Relaxed surfaces of BaTiB2O6 (R-3)

Miller indices refer to the conventional cell with roughly a = 5.0 Å, c = 16.4 Å. A slab's termination, or an adsorbate's site, needn't be the most stable one. Unless it was free, the lattice is the bulk crystal's, which may come from another functional.

A (10-14) slab with H2O added as an adsorbate (12 B, 6 Ba, 2 H, 37 O and 6 Ti atoms), relaxed in r2SCAN with the first 20 atoms held:
63
Lattice="5.0391 7.988 0 -5.0391 7.988 0 0 0 23.9458" pbc="T T F"
O -0.118 5.752 6.934
O -0.117 13.74 6.936
O 1.145 2.068 7.245
O 1.145 10.059 7.246
O -1.273 2.274 7.5
B -0.019 6.921 7.546
O -1.274 10.264 7.502
B -0.019 14.909 7.55
Ba -2.615 4.866 7.608
Ba 2.423 4.867 7.608
B 0.022 2.549 7.872
O -3.809 7.46 7.92
O 1.231 7.461 7.914
B 0.022 10.538 7.874
O -1.139 7.629 8.028
O 3.899 7.628 8.032
Ti -2.553 8.894 7.967
Ti 2.485 8.894 7.966
O 0.228 3.413 8.924
O 0.228 11.4 8.927
O -2.724 9.202 9.783
O 2.325 9.201 9.784
O -1.514 13.095 10.14
O -1.517 5.146 10.156
O 1.2 5.512 10.333
O 1.193 13.502 10.39
Ti -0.001 4 10.716
B 2.48 5.728 10.732
Ba -0.007 7.985 10.702
Ba 5.03 7.992 10.716
B -2.488 10.233 10.7
B 2.553 10.232 10.699
Ti -0.008 11.97 10.733
B -2.563 5.757 10.764
O -1.208 2.487 11.087
O -1.207 10.454 11.088
O 1.502 2.868 11.284
O 1.503 10.84 11.297
O 2.719 6.748 11.653
O -2.327 6.792 11.678
O -0.221 4.588 12.515
O -0.24 12.537 12.541
O 1.058 8.284 13.326
O -3.962 8.34 13.406
Ti -2.518 7.104 13.496
Ti 2.521 7.072 13.459
O 3.742 8.529 13.505
B -0.033 5.452 13.569
O -1.289 8.564 13.623
B -0.039 13.424 13.572
Ba 2.628 11.146 13.817
B -0.044 1.063 13.881
B 0.013 9.008 13.927
Ba -2.539 11.121 13.9
O 1.257 5.708 13.97
O 1.257 13.701 13.956
O -1.162 5.939 14.179
O -1.155 13.932 14.189
O 0.051 2.232 14.494
O 0.246 10.125 14.609
H -0.549 10.919 15.861
O -1.26 11.432 16.327
H -0.913 12.32 16.453

A (10-14) slab with H2O added as an adsorbate (12 B, 6 Ba, 2 H, 37 O and 6 Ti atoms), relaxed in r2SCAN with the first 20 atoms held:
63
Lattice="5.0391 7.988 0 -5.0391 7.988 0 0 0 23.9458" pbc="T T F"
O -0.118 5.752 6.934
O -0.117 13.74 6.936
O 1.145 2.068 7.245
O 1.145 10.059 7.246
O -1.273 2.274 7.5
B -0.019 6.921 7.546
O -1.274 10.264 7.502
B -0.019 14.909 7.55
Ba -2.615 4.866 7.608
Ba 2.423 4.867 7.608
B 0.022 2.549 7.872
O -3.809 7.46 7.92
O 1.231 7.461 7.914
B 0.022 10.538 7.874
O -1.139 7.629 8.028
O 3.899 7.628 8.032
Ti -2.553 8.894 7.967
Ti 2.485 8.894 7.966
O 0.228 3.413 8.924
O 0.228 11.4 8.927
O -2.717 9.189 9.782
O 2.303 9.23 9.777
O -1.498 5.125 10.154
O -1.497 13.143 10.16
O 1.22 5.472 10.386
O 1.211 13.503 10.372
Ti 0.014 3.988 10.723
Ba 0.022 7.952 10.665
B -2.488 10.211 10.701
B 2.542 10.257 10.7
Ti -0.017 11.994 10.694
B -2.544 5.74 10.752
B 2.496 5.759 10.817
Ba 4.959 7.937 10.764
O -1.215 2.48 11.092
O -1.21 10.473 11.081
O 1.493 2.811 11.314
O 1.504 10.889 11.296
O 2.706 6.737 11.743
O -2.296 6.77 11.665
O -0.305 12.596 12.523
O -0.224 4.542 12.557
O 1.091 8.459 13.201
O 3.895 8.472 13.409
Ti -2.402 7.051 13.483
O -1.244 8.555 13.491
B 0.036 5.426 13.572
O -3.861 8.208 13.594
B 0.132 13.302 13.575
Ti 2.429 7.272 13.671
B -0.007 9.133 13.799
Ba 2.697 11.01 13.836
Ba -2.454 11.108 13.797
B 0.059 0.998 13.922
O 1.331 5.699 13.936
O 1.427 13.532 13.9
O -1.044 5.971 14.233
O 0.115 10.273 14.447
O -0.923 13.777 14.403
O 0.145 2.177 14.517
H -0.627 14.249 15.189
O 2.479 7.691 15.494
H 1.782 7.295 16.027

A (10-14) slab with H2O added as an adsorbate (12 B, 6 Ba, 2 H, 37 O and 6 Ti atoms), relaxed in r2SCAN with the first 20 atoms held:
63
Lattice="5.0391 7.988 0 -5.0391 7.988 0 0 0 23.9458" pbc="T T F"
O -0.118 5.752 6.934
O -0.117 13.74 6.936
O 1.145 2.068 7.245
O 1.145 10.059 7.246
O -1.273 2.274 7.5
B -0.019 6.921 7.546
O -1.274 10.264 7.502
B -0.019 14.909 7.55
Ba -2.615 4.866 7.608
Ba 2.423 4.867 7.608
B 0.022 2.549 7.872
O -3.809 7.46 7.92
O 1.231 7.461 7.914
B 0.022 10.538 7.874
O -1.139 7.629 8.028
O 3.899 7.628 8.032
Ti -2.553 8.894 7.967
Ti 2.485 8.894 7.966
O 0.228 3.413 8.924
O 0.228 11.4 8.927
O -2.725 9.203 9.784
O 2.321 9.204 9.786
O -1.511 5.133 10.138
O -1.508 13.122 10.148
O 1.207 5.509 10.345
O 1.201 13.504 10.357
Ti 0 4.003 10.715
B -2.557 5.745 10.742
Ba 0.006 7.979 10.715
Ba 5.008 7.974 10.733
B -2.49 10.231 10.698
B 2.552 10.239 10.696
Ti -0.007 11.988 10.719
B 2.483 5.742 10.764
O -1.208 2.489 11.084
O -1.211 10.467 11.092
O 1.503 2.861 11.297
O 1.505 10.855 11.293
O 2.707 6.733 11.707
O -2.316 6.768 11.661
O -0.234 4.592 12.517
O -0.239 12.57 12.522
O 1.133 8.375 13.348
O -3.876 8.346 13.441
O 3.843 8.525 13.437
Ti -2.476 7.077 13.476
Ti 2.549 7.133 13.542
O -1.225 8.517 13.515
B -0.017 5.439 13.578
B -0.011 13.422 13.577
Ba -2.415 11.115 13.793
Ba 2.615 11.098 13.813
B 0.033 1.075 13.874
B 0.019 9.068 13.868
O 1.295 13.685 13.933
O 1.272 5.705 13.97
O -1.133 5.927 14.22
O -1.106 13.908 14.243
O 0.111 2.236 14.505
O 0.12 10.223 14.506
O 2.445 7.523 15.756
H 3.192 6.935 15.947
H 1.655 7.025 16.005

A (10-14) slab (12 B, 6 Ba, 36 O and 6 Ti atoms), relaxed in r2SCAN with the first 20 atoms held:
60
Lattice="5.0391 7.988 0 -5.0391 7.988 0 0 0 23.9458" pbc="T T F"
O -0.118 5.752 6.934
O -0.117 13.74 6.936
O 1.145 2.068 7.245
O 1.145 10.059 7.246
O -1.273 2.274 7.5
B -0.019 6.921 7.546
O -1.274 10.264 7.502
B -0.019 14.909 7.55
Ba -2.615 4.866 7.608
Ba 2.423 4.867 7.608
B 0.022 2.549 7.872
O -3.809 7.46 7.92
O 1.231 7.461 7.914
B 0.022 10.538 7.874
O -1.139 7.629 8.028
O 3.899 7.628 8.032
Ti -2.553 8.894 7.967
Ti 2.485 8.894 7.966
O 0.228 3.413 8.924
O 0.228 11.4 8.927
O -2.722 9.206 9.784
O 2.313 9.207 9.782
O -1.516 5.129 10.143
O -1.516 13.117 10.146
O 1.196 5.514 10.354
O 1.197 13.501 10.354
Ti -0.006 3.996 10.719
B -2.562 5.745 10.743
B 2.476 5.746 10.743
Ba -0.006 7.989 10.724
Ba 5.035 7.988 10.724
B -2.488 10.235 10.7
B 2.55 10.235 10.699
Ti -0.006 11.984 10.722
O -1.209 2.477 11.086
O -1.209 10.465 11.09
O 1.504 2.863 11.297
O 1.504 10.85 11.3
O -2.328 6.774 11.659
O 2.711 6.776 11.658
O -0.24 4.576 12.516
O -0.239 12.566 12.518
O -3.889 8.363 13.427
O 1.151 8.364 13.43
Ti -2.487 7.086 13.478
Ti 2.552 7.088 13.478
O -1.221 8.511 13.514
O 3.818 8.512 13.512
B -0.031 5.44 13.567
B -0.031 13.43 13.569
Ba -2.431 11.112 13.833
Ba 2.609 11.111 13.834
B 0.02 1.073 13.896
O 1.265 5.72 13.933
B 0.019 9.062 13.897
O 1.264 13.709 13.937
O -1.153 5.916 14.2
O -1.154 13.907 14.201
O 0.104 2.243 14.51
O 0.102 10.233 14.509
